Relaxed crystal structures

NdCo2In (Pmma), relaxed in r2SCAN:
{"group": "Pmma", "cell": {"a": 5.136, "b": 4.026, "c": 7.486}, "sites": [["Nd", "2e", 0.25, 0, 0.2993], ["Co", "2b", 0, 0.5, 0], ["Co", "2e", 0.25, 0, 0.9281], ["In", "2f", 0.25, 0.5, 0.6666]]}

Nd2Co5B4 (Fmmm), relaxed in r2SCAN:
{"group": "Fmmm", "cell": {"a": 5.117, "b": 9.556, "c": 10.554}, "sites": [["Nd", "8i", 0, 0, 0.3551], ["Co", "4a", 0, 0, 0], ["Co", "8e", 0.25, 0.25, 0], ["Co", "8f", 0.25, 0.25, 0.25], ["B", "16m", 0, 0.1641, 0.1275]]}

NdThCo4 (Pmmm), relaxed in r2SCAN:
{"group": "Pmmm", "cell": {"a": 3.997, "b": 4.081, "c": 6.911}, "sites": [["Nd", "1a", 0, 0, 0], ["Th", "1d", 0.5, 0, 0.5], ["Co", "2r", 0, 0.5, 0.3353], ["Co", "2t", 0.5, 0.5, 0.1685]]}

NdThCo4 (R3m), relaxed in r2SCAN:
{"group": "R3m", "cell": {"a": 4.974, "c": 13.698}, "sites": [["Nd", "3a", 0, 0, 0], ["Th", "3a", 0, 0, 0.2392], ["Co", "3a", 0, 0, 0.6157], ["Co", "9b", 0.1674, 0.8326, 0.4532]]}

NdCo2AsN (Cmcm), relaxed in r2SCAN:
{"group": "Cmcm", "cell": {"a": 3.697, "b": 10.999, "c": 6.922}, "sites": [["Nd", "4c", 0, 0.4578, 0.25], ["Co", "8f", 0, 0.1652, 0.0528], ["As", "4c", 0, 0.7316, 0.25], ["N", "4a", 0, 0, 0]]}

PrNdCo4 (Pmmm), relaxed in r2SCAN:
{"group": "Pmmm", "cell": {"a": 3.946, "b": 4.24, "c": 6.84}, "sites": [["Nd", "1a", 0, 0, 0], ["Pr", "1d", 0.5, 0, 0.5], ["Co", "2r", 0, 0.5, 0.3328], ["Co", "2t", 0.5, 0.5, 0.1661]]}
